Relaxed point defects in Y2Mo3O12 (Pba2)

Each is one defect in a periodic cell, named by the atoms that it adds and removes. Nearby atoms may have rearranged, and its site needn't be the most stable one. Unless it was free, the lattice is the bulk crystal's, which may come from another functional.

Sn in place of one Mo atom (Mo11O48SnY8, charge -1, atomic moments summing to 0.8 μB), loosely relaxed in r2SCAN:
68
Lattice="10.3194 0 0 0 10.3525 0 0 0 10.6012" pbc="T T T"
Y 5.225 3.297 0.014
O 1.091 3.853 0.056
Y 5.031 7.081 0.063
Y 10.241 8.407 0.084
O 4.047 9.232 0.247
O 6.319 1.13 0.29
O 9.35 6.247 0.353
O 8.993 0.043 0.526
O 3.564 1.741 0.51
O 8.651 3.377 0.501
O 4.005 5.111 0.456
O 6.606 5.309 0.51
O 6.78 8.599 0.51
O 1.345 10.3 0.506
O 1.814 7.184 0.595
Sn 2.106 5.211 0.917
Mo 3.07 0.131 0.99
Mo 8.289 5.005 1.026
Mo 7.273 10.205 1.017
O 0.231 2.011 2.311
O 5.512 3.159 2.3
O 4.902 7.232 2.362
O 9.972 8.333 2.358
O 3.21 0.062 2.738
O 8.364 5.016 2.78
O 1.84 5.547 2.81
O 7.135 10.24 2.771
Mo 10.281 2.136 4.034
Mo 5.131 3.054 4.003
Mo 5.203 7.32 4.079
Mo 10.313 8.219 4.074
O 3.488 3.602 4.284
O 8.651 1.612 4.431
O 6.838 6.786 4.425
O 1.633 8.74 4.421
O 5.223 1.335 4.517
O 0.075 3.853 4.55
O 10.166 6.526 4.64
O 5.093 9.038 4.613
O 1.195 1.181 4.846
O 6.323 4.002 4.88
O 3.999 6.367 4.924
O 9.123 9.202 4.908
Y 3.204 0.024 5.012
Y 8.362 5.12 5.048
Y 1.937 5.249 4.962
Y 7.092 10.332 5.048
O 3.454 1.484 6.659
O 8.585 3.68 6.743
O 1.725 6.651 6.731
O 7.002 1.316 6.825
O 1.93 3.875 6.771
O 6.937 8.902 6.778
O 3.201 9.075 6.836
O 8.343 6.424 6.863
Mo 7.808 2.527 7.823
Mo 2.664 2.612 7.762
Mo 2.45 7.822 7.821
Mo 7.613 7.681 7.855
O 1.492 1.737 8.74
O 9.04 1.757 8.801
O 3.902 3.302 8.795
O 6.325 6.982 8.819
O 1.197 8.518 8.846
O 6.666 3.348 8.882
O 3.614 7.039 8.88
O 8.8 8.392 8.944
Y 0.12 1.973 10.568

Sn in place of one Mo atom (Mo11O48SnY8, charge +1, atomic moments summing to 0.8 μB), loosely relaxed in r2SCAN:
68
Lattice="10.3194 0 0 0 10.3525 0 0 0 10.6012" pbc="T T T"
Y 5.206 3.221 0.024
O 8.969 3.833 0.175
O 3.719 1.481 0.269
O 1.373 3.835 0.272
O 1.426 6.768 0.322
O 6.57 8.833 0.263
O 3.788 8.928 0.251
O 3.865 5.205 0.373
O 6.496 5.22 0.491
O 1.287 10.321 0.456
O 6.55 1.366 0.646
O 9.033 10.262 0.625
O 8.968 6.734 0.726
Mo 3.031 0.011 0.913
Mo 2.145 5.261 0.907
Mo 8.208 5.158 1.026
Mo 7.294 10.2 1.097
O 0.112 2.009 2.213
O 5.243 3.269 2.297
O 4.994 7.189 2.256
O 2.064 5.227 2.644
O 3.199 0.059 2.655
O 8.236 4.753 2.723
O 7.201 9.901 2.819
O 0.702 8.806 3.281
Mo 10.233 1.998 3.958
Mo 5.063 3.036 4.021
Mo 5.161 7.278 4.002
O 1.536 8.707 4.347
O 5.249 1.292 4.443
O 8.6 1.503 4.362
O 3.414 3.467 4.442
O 10.212 6.194 4.434
O 6.756 6.696 4.461
O 0.07 3.667 4.574
O 5.055 8.984 4.56
O 1.184 1.034 4.701
O 3.849 6.379 4.776
Y 3.274 0.158 4.92
O 6.274 3.969 4.875
Y 1.869 5.141 4.909
Y 8.354 5 4.978
Y 7.121 10.239 5.115
Sn 10.17 7.851 5.402
O 9.038 9.334 5.647
O 8.631 6.713 6.597
O 1.419 6.969 6.565
O 3.33 1.577 6.654
O 3.211 9.157 6.729
O 6.974 1.342 6.801
O 8.526 3.75 6.827
O 1.93 4.09 6.872
O 6.637 8.885 6.961
Mo 2.495 7.924 7.723
Mo 7.77 2.511 7.837
Mo 2.625 2.736 7.779
Mo 7.687 7.76 7.769
O 3.711 7.054 8.626
O 8.952 1.675 8.846
O 1.408 1.94 8.775
O 3.872 3.371 8.831
O 6.642 6.795 8.781
O 8.874 8.529 8.827
O 1.37 8.683 8.813
O 6.603 3.251 8.92
Y 0.033 1.961 10.544
Y 5.142 7.091 10.523
Y 10.274 8.453 10.539

Sn in place of one Mo atom (Mo11O48SnY8, charge +4), loosely relaxed in r2SCAN:
68
Lattice="10.3194 0 0 0 10.3525 0 0 0 10.6012" pbc="T T T"
Y 5.231 3.088 0.061
O 6.255 0.996 0.23
Y 10.079 8.285 0.348
O 9.127 6.242 0.417
O 1.363 10.014 0.385
O 3.457 1.573 0.469
Y 5.309 6.923 0.494
O 9.024 0.049 0.616
O 6.512 5.091 0.555
O 8.862 3.359 0.67
O 6.902 8.51 0.747
O 3.752 4.967 0.842
Mo 3.07 10.28 0.872
O 1.584 6.732 0.967
Mo 8.241 4.921 1.14
Mo 7.289 10.213 1.082
O 0.513 1.972 2.214
O 5.56 3.048 2.287
O 9.983 8.283 2.539
O 4.811 7.259 2.567
O 3.292 10.069 2.56
O 7.092 0.084 2.79
O 8.305 5.09 2.868
Mo 0.17 2.17 3.929
Mo 5.13 3.071 3.984
O 3.537 3.842 4.19
Mo 5.096 7.354 4.309
Mo 0.003 8.252 4.265
O 8.908 1.555 4.36
O 0.169 3.928 4.362
O 5.09 1.372 4.565
O 1.582 8.906 4.615
O 6.65 6.675 4.69
O 1.455 1.373 4.819
O 6.411 3.901 4.836
O 5.168 9.075 4.793
O 0.029 6.526 4.863
Y 7.167 0.177 5.033
Y 1.947 5.164 5.022
O 9.045 9.14 5.041
Y 8.36 5.156 5.145
O 3.75 6.56 5.139
Y 3.253 0.022 5.232
O 7.053 1.506 6.777
O 3.506 1.661 6.84
O 1.791 3.967 6.835
O 8.646 3.853 6.887
O 7.108 9.172 6.871
O 8.144 6.57 7.02
O 3.247 9.126 7.066
O 1.808 6.135 7.347
O 0.84 6.806 7.837
Mo 7.841 2.624 7.876
Mo 2.628 2.732 7.886
Mo 7.563 7.914 7.944
Sn 4.048 8.312 8.535
O 1.53 1.755 8.826
O 5.918 7.591 8.83
O 9.037 1.786 8.854
O 6.639 3.325 8.962
O 3.749 3.551 8.98
O 8.811 8.446 9.044
O 0.857 6.822 9.184
O 3.554 6.622 9.45
O 1.281 4.194 10.297
O 4.078 9.069 10.448
Mo 2.344 5.548 10.544
Y 0.111 1.861 10.581

Sn in place of one Mo atom (Mo11O48SnY8, charge +3, atomic moments summing to 0.9 μB), loosely relaxed in r2SCAN:
68
Lattice="10.3194 0 0 0 10.3525 0 0 0 10.6012" pbc="T T T"
Y 5.278 3.017 0.127
O 6.317 0.974 0.247
Y 10.185 8.195 0.212
O 3.575 1.437 0.442
O 9.157 6.18 0.447
Y 5.227 6.893 0.422
O 1.326 10.071 0.47
O 8.773 3.306 0.636
O 6.498 5.088 0.579
O 1.583 6.586 0.562
O 9.023 10.261 0.565
O 6.77 8.473 0.755
Mo 3.064 10.186 0.875
O 3.734 4.863 1.02
Mo 7.301 10.134 1.075
Mo 8.23 4.882 1.155
O 0.44 2.033 2.255
O 5.53 3.08 2.375
O 4.753 7.219 2.518
O 10.25 8.177 2.453
O 3.314 9.999 2.558
O 7.165 0.039 2.785
O 8.335 4.978 2.891
Mo 0.169 2.193 3.989
Mo 5.111 3.093 4.077
Mo 5.131 7.351 4.24
Mo 0.097 8.224 4.206
O 3.508 3.822 4.339
O 8.889 1.623 4.429
O 0.248 3.931 4.494
O 6.72 6.703 4.536
O 5.133 1.377 4.612
O 1.657 8.86 4.672
O 5.199 9.077 4.694
O 1.437 1.312 4.823
O 6.38 3.947 4.925
O 0.025 6.53 4.886
O 9.097 9.157 4.852
Y 7.193 0.129 5.035
Y 8.359 5.147 5.168
O 3.849 6.533 5.152
Y 3.313 0.051 5.297
Y 1.969 5.211 5.269
O 7.06 1.453 6.788
O 7.178 9.104 6.841
O 3.513 1.85 6.851
O 8.635 3.804 6.9
O 7.869 6.427 7.036
O 1.796 4.097 7.106
O 1.998 7.011 7.095
O 3.674 9.39 7.119
O 0.936 7.462 7.755
Mo 7.82 2.585 7.886
Mo 2.603 2.771 7.996
Mo 7.373 7.813 7.959
Sn 3.627 8.104 8.481
O 1.498 1.674 8.792
O 5.703 7.583 8.767
O 1.376 8.238 8.848
O 9.009 1.753 8.881
O 6.589 3.28 8.951
O 8.644 8.193 9.111
O 3.659 3.576 9.233
O 3.511 6.289 9.313
O 1.235 3.944 10.371
O 3.859 8.832 10.447
Mo 2.437 5.219 10.497
Y 0.097 1.819 10.598

Mn in place of one Y atom (MnMo12O48Y7, charge +4, atomic moments summing to 3.7 μB), loosely relaxed in r2SCAN:
68
Lattice="10.3194 0 0 0 10.3525 0 0 0 10.6012" pbc="T T T"
Y 5.034 7.101 0.05
Y 0.183 2.06 0.056
Y 5.241 3.201 0.095
O 6.347 1.136 0.296
O 8.805 3.524 0.32
O 3.979 9.123 0.281
O 1.347 10.302 0.286
O 9.176 6.398 0.381
O 9.034 0.078 0.509
O 3.561 1.685 0.512
O 6.503 5.228 0.494
O 1.714 6.969 0.611
O 6.72 8.631 0.627
O 3.827 5.098 0.688
O 1.178 4.144 0.762
Mo 3.022 0.073 0.971
Mo 8.239 5.044 0.987
Mo 7.275 10.226 1.065
Mo 2.182 5.439 1.317
O 10.022 8.583 2.16
O 0.273 2.064 2.355
O 5.505 3.052 2.368
O 4.83 7.115 2.4
O 8.38 4.896 2.73
O 3.031 10.347 2.723
O 7.175 0.059 2.807
O 2.097 5.671 3.117
Mo 10.166 8.42 3.941
Mo 5.054 2.999 4.042
Mo 0.165 2.372 4.076
Mo 5.085 7.181 4.121
O 3.342 3.606 4.2
O 9.668 6.818 4.423
O 6.684 6.61 4.469
O 1.488 8.712 4.502
O 5.07 1.295 4.609
O 8.796 2.247 4.583
O 0.656 4.074 4.597
O 5.012 8.907 4.64
O 9.049 9.596 4.645
Mn 2.333 5.027 4.85
O 1.198 1.217 4.878
O 6.25 3.89 4.921
Y 8.368 5.046 4.978
O 3.877 6.134 4.989
Y 3.075 10.265 5.038
Y 6.974 0.004 5.08
O 1.542 6.214 6.126
O 2.536 4.329 6.604
O 7.068 8.76 6.633
O 3.183 1.472 6.787
O 3.106 8.72 6.786
O 7.12 1.326 6.865
O 8.696 3.765 6.873
O 8.377 6.217 6.93
Mo 2.406 7.331 7.547
Mo 2.769 2.879 7.727
Mo 7.641 7.611 7.823
Mo 7.929 2.465 7.917
O 1.11 7.915 8.524
O 3.545 6.69 8.686
O 1.408 2.552 8.773
O 4.085 3.291 8.778
O 6.298 7.063 8.8
O 9.116 1.618 8.892
O 8.769 8.422 8.886
O 6.771 3.207 8.98
Y 10.307 8.368 10.52

Mn in place of one Y atom (MnMo12O48Y7, charge +2, atomic moments summing to 3.7 μB), loosely relaxed in r2SCAN:
68
Lattice="10.3194 0 0 0 10.3525 0 0 0 10.6012" pbc="T T T"
Y 5.295 3.15 0.012
Y 4.981 7.271 0.008
O 9.476 3.893 0.081
O 4.027 1.248 0.186
Mn 0.256 2.336 0.221
O 1.276 6.258 0.159
O 6.072 9.199 0.288
O 1.198 0.669 0.451
O 6.885 1.632 0.501
O 6.677 4.912 0.453
O 3.891 5.144 0.463
O 3.179 8.86 0.536
O 8.849 6.682 0.639
O 8.818 9.87 0.565
O 1.652 3.354 0.906
Mo 2.898 0.182 0.981
Mo 8.372 5.043 0.961
Mo 2.201 5.089 1.042
Mo 7.195 10.326 1.049
O 9.906 2.105 1.945
O 0.258 8.372 2.231
O 5.055 7.168 2.269
O 5.155 3.049 2.35
O 3.145 0.354 2.704
O 8.443 4.752 2.68
O 2.142 5.553 2.716
O 7.044 10.206 2.796
Mo 10.113 2.182 3.76
Mo 5.28 7.308 4.007
Mo 0.138 8.237 3.975
Mo 5.085 3.026 4.105
O 1.077 1.163 4.319
O 0.127 3.823 4.405
O 6.902 6.738 4.387
O 8.589 1.688 4.45
O 10.243 6.507 4.471
O 5.111 9.029 4.515
O 3.506 3.622 4.582
O 1.696 8.758 4.595
O 9.132 9.19 4.618
O 5.204 1.345 4.786
O 6.406 3.958 4.798
O 4.029 6.384 4.821
Y 3.186 0.072 5.004
Y 8.397 5.065 5
Y 1.993 5.353 5.012
Y 7.124 10.266 5.064
O 1.755 6.803 6.714
O 7.002 8.757 6.725
O 2.696 1.449 6.831
O 3.39 9.157 6.822
O 8.872 3.479 6.942
O 1.908 4.103 6.89
O 8.269 6.198 6.865
O 7.559 1.081 7.08
Mo 7.669 7.554 7.83
Mo 2.544 7.951 7.791
Mo 2.364 2.78 7.905
Mo 8.162 2.372 8.061
O 6.793 3.139 8.798
O 3.78 3.214 8.821
O 3.682 7.11 8.839
O 8.997 8.228 8.754
O 1.375 8.754 8.844
O 6.462 6.986 8.981
O 0.961 2.513 9.098
O 9.358 1.594 9.438
Y 0 8.35 10.553

Mn in place of one Y atom (MnMo12O48Y7, atomic moments summing to 3.8 μB), loosely relaxed in r2SCAN:
68
Lattice="10.3194 0 0 0 10.3525 0 0 0 10.6012" pbc="T T T"
Y 0.028 1.978 0.043
Y 10.249 8.384 0.013
O 6.329 1.215 0.346
O 9.079 6.417 0.324
O 3.922 9.115 0.258
O 3.56 1.672 0.357
O 8.722 3.518 0.395
O 1.314 10.302 0.352
O 8.964 0.039 0.49
O 6.433 5.227 0.493
O 6.672 8.666 0.45
O 3.808 5.121 0.609
O 1.181 3.97 0.699
O 1.551 6.863 0.693
Mo 3.016 0.105 0.933
Mo 8.163 5.072 0.986
Mo 7.253 10.226 1.01
Mo 2.141 5.316 1.302
O 0.098 1.886 2.296
O 5.369 3.14 2.309
O 4.944 7.2 2.321
O 10.07 8.49 2.276
O 3.12 0.118 2.682
O 8.256 5.039 2.723
O 7.122 10.218 2.759
O 2.171 5.368 3.054
Mo 10.22 2.116 4.032
Mo 5.186 3.042 4.046
Mo 5.272 7.324 4.031
Mo 0.005 8.296 4.009
O 10.273 3.83 4.426
O 10.054 6.622 4.437
O 6.922 6.883 4.359
O 8.605 1.592 4.496
O 3.586 3.657 4.521
O 1.658 8.755 4.455
O 5.207 1.328 4.566
O 5.054 9.018 4.563
O 6.453 3.962 4.81
O 1.21 1.243 4.855
O 4.173 6.251 4.934
O 9.131 9.26 4.875
Y 3.129 0.023 5.011
Y 8.492 5.139 5.032
Y 7.114 10.307 5.058
Mn 2.645 5.151 5.268
O 1.963 6.494 6.398
O 1.985 3.962 6.58
O 7.007 1.293 6.844
O 3.311 1.429 6.814
O 8.571 3.688 6.786
O 6.889 8.855 6.757
O 8.423 6.457 6.854
O 3.205 9.037 6.857
Mo 2.635 2.753 7.741
Mo 2.506 7.655 7.676
Mo 7.801 2.51 7.838
Mo 7.648 7.69 7.838
O 3.894 3.467 8.726
O 1.172 8.19 8.677
O 9.019 1.739 8.844
O 1.382 2.192 8.832
O 3.674 6.946 8.771
O 6.406 6.942 8.837
O 6.621 3.298 8.891
O 8.809 8.488 8.893
Y 5.191 3.244 10.597
Y 5.055 7.089 10.599

Mn in place of one Y atom (MnMo12O48Y7, charge -1, atomic moments summing to 4.8 μB), loosely relaxed in r2SCAN:
68
Lattice="10.3194 0 0 0 10.3525 0 0 0 10.6012" pbc="T T T"
Y 5.177 7.102 0.007
Y 0.015 8.493 0.005
O 3.829 1.375 0.245
O 9.081 3.949 0.216
O 6.413 8.995 0.244
O 1.319 6.599 0.294
O 6.639 1.536 0.49
O 1.473 3.725 0.484
O 6.472 5.13 0.505
O 3.87 5.216 0.503
O 8.809 6.799 0.532
O 3.699 8.814 0.462
O 8.953 10.199 0.581
O 1.321 10.323 0.574
Mo 2.149 5.233 1.03
Mo 8.2 5.221 1.017
Mo 3.033 10.35 1.012
Mo 7.257 10.325 1.034
O 10.286 2.082 2.112
O 5.148 3.135 2.33
O 5.171 7.172 2.32
O 0.029 8.315 2.34
O 3.23 0.139 2.759
O 8.336 4.997 2.761
O 2.036 5.37 2.783
O 7.083 10.141 2.78
Mo 10.222 2.135 3.861
Mo 5.084 3.027 4.078
Mo 5.261 7.291 4.069
Mo 0.1 8.202 4.08
O 8.637 1.578 4.385
O 1.202 1.171 4.547
O 0.075 3.832 4.464
O 5.228 1.317 4.63
O 3.503 3.578 4.603
O 10.272 6.478 4.588
O 6.846 6.726 4.567
O 1.688 8.744 4.594
O 5.114 9.01 4.578
O 6.391 3.956 4.794
O 3.965 6.354 4.797
O 9.12 9.14 4.802
Y 3.217 0.049 5.031
Y 8.419 5.073 5.048
Y 7.118 10.292 5.048
Y 1.929 5.2 5.062
O 6.975 8.825 6.75
O 3.175 1.436 6.777
O 8.591 3.674 6.797
O 8.524 6.426 6.825
O 1.843 6.652 6.767
O 3.391 9.057 6.82
O 7.194 1.204 6.882
O 1.733 3.896 6.864
Mo 7.774 7.673 7.814
Mo 2.625 7.83 7.818
Mo 7.839 2.504 7.891
Mo 2.498 2.658 7.867
O 6.534 3.262 8.808
O 3.773 3.399 8.835
O 3.836 7.039 8.821
O 8.996 8.472 8.792
O 1.331 1.938 8.946
O 6.595 6.92 8.878
O 1.433 8.597 8.852
O 8.996 1.849 9.025
Mn 0.036 2.247 10.584
Y 5.166 3.223 10.586

Mn in place of one Y atom (MnMo12O48Y7, charge +1, atomic moments summing to 2.9 μB), loosely relaxed in r2SCAN:
68
Lattice="10.3194 0 0 0 10.3525 0 0 0 10.6012" pbc="T T T"
O 9.479 3.945 0.031
Y 4.938 7.259 0.027
Mn 0.222 2.334 0.079
O 3.972 1.292 0.16
O 1.291 6.29 0.18
O 6.063 9.156 0.343
O 1.16 0.642 0.383
O 6.678 4.938 0.47
O 3.898 5.13 0.465
O 3.171 8.881 0.491
O 6.824 1.587 0.592
O 8.84 6.704 0.644
O 8.81 9.847 0.631
Mo 2.858 0.201 0.937
O 1.63 3.385 0.896
Mo 2.2 5.084 1.044
Mo 8.38 5.058 0.956
Mo 7.184 10.292 1.103
O 9.899 2.113 1.887
O 5.006 7.173 2.296
O 0.23 8.355 2.254
O 5.184 3.061 2.357
O 3.091 0.351 2.663
O 8.459 4.759 2.674
O 2.148 5.528 2.728
O 7.049 10.161 2.849
Mo 10.096 2.182 3.69
Mo 5.272 7.305 4.028
Mo 0.133 8.229 3.995
Mo 5.091 3.024 4.101
O 1.046 1.146 4.26
O 8.566 1.711 4.394
O 0.128 3.812 4.373
O 6.892 6.715 4.383
O 3.499 3.605 4.549
O 10.231 6.501 4.498
O 5.1 9.024 4.549
O 1.705 8.75 4.581
O 9.141 9.193 4.654
O 5.204 1.335 4.772
O 6.402 3.957 4.818
O 4.032 6.368 4.853
Y 3.166 0.094 4.994
Y 8.412 5.007 5.037
Y 1.988 5.339 5.009
Y 7.137 10.285 5.113
O 1.721 6.832 6.691
O 6.964 8.731 6.739
O 2.765 1.479 6.787
O 3.362 9.168 6.821
O 1.989 4.165 6.894
O 8.229 6.181 6.877
O 8.918 3.478 6.982
O 7.64 1.032 7.094
Mo 7.639 7.537 7.844
Mo 2.519 7.957 7.781
Mo 2.487 2.824 7.884
Mo 8.216 2.34 8.11
O 3.954 3.251 8.741
O 6.818 3.095 8.843
O 3.656 7.108 8.827
O 8.969 8.212 8.768
O 1.343 8.751 8.834
O 6.427 6.983 8.997
O 1.189 2.56 9.094
O 9.255 1.663 9.5
Y 5.325 3.151 10.582
Y 10.308 8.36 10.565

Mn in place of one Y atom (MnMo12O48Y7, charge -2, atomic moments summing to 3.9 μB), loosely relaxed in r2SCAN:
68
Lattice="10.3194 0 0 0 10.3525 0 0 0 10.6012" pbc="T T T"
Y 0.072 1.962 0.031
Y 5.212 3.255 0.029
Y 5.046 7.096 0.014
Y 10.261 8.404 0.026
O 3.974 9.153 0.229
O 6.324 1.193 0.264
O 9.158 6.37 0.32
O 1.145 4.027 0.397
O 8.99 0.064 0.486
O 3.552 1.717 0.465
O 8.697 3.441 0.458
O 6.477 5.255 0.471
O 6.728 8.636 0.48
O 1.318 10.293 0.459
O 3.826 5.099 0.584
O 1.633 6.935 0.586
Mo 3.05 0.103 0.974
Mo 8.202 5.048 1
Mo 7.261 10.238 0.983
Mo 2.107 5.319 1.12
O 0.262 2.03 2.304
O 5.429 3.169 2.296
O 4.9 7.195 2.293
O 10.059 8.387 2.295
O 3.208 0.033 2.725
O 7.129 10.305 2.739
O 8.332 5.032 2.758
O 1.96 5.279 2.861
Mo 0.03 2.17 4.049
Mo 5.153 3.05 4.04
Mo 5.166 7.283 4.039
Mo 0.002 8.243 4.034
O 3.556 3.617 4.425
O 8.74 1.587 4.462
O 10.179 6.54 4.524
O 6.779 6.702 4.455
O 1.61 8.821 4.466
O 5.208 1.311 4.552
O 0.119 3.877 4.577
O 5.111 9.012 4.58
O 1.311 1.259 4.847
O 3.911 6.368 4.822
O 9.059 9.17 4.849
O 6.426 3.943 4.872
Y 3.244 0.004 5.045
Y 8.427 5.141 5.03
Mn 1.964 5.17 5.028
Y 7.097 10.344 5.006
O 1.789 6.538 6.629
O 1.959 3.868 6.739
O 7.039 1.328 6.808
O 3.417 1.42 6.799
O 8.592 3.726 6.778
O 8.411 6.486 6.84
O 6.932 8.935 6.754
O 3.241 8.988 6.822
Mo 7.82 2.54 7.823
Mo 2.677 2.679 7.794
Mo 2.477 7.694 7.753
Mo 7.638 7.728 7.822
O 9.05 1.77 8.811
O 3.91 3.442 8.804
O 6.361 7.004 8.789
O 1.193 8.379 8.759
O 1.46 1.98 8.875
O 6.653 3.321 8.888
O 3.631 6.921 8.852
O 8.793 8.484 8.914
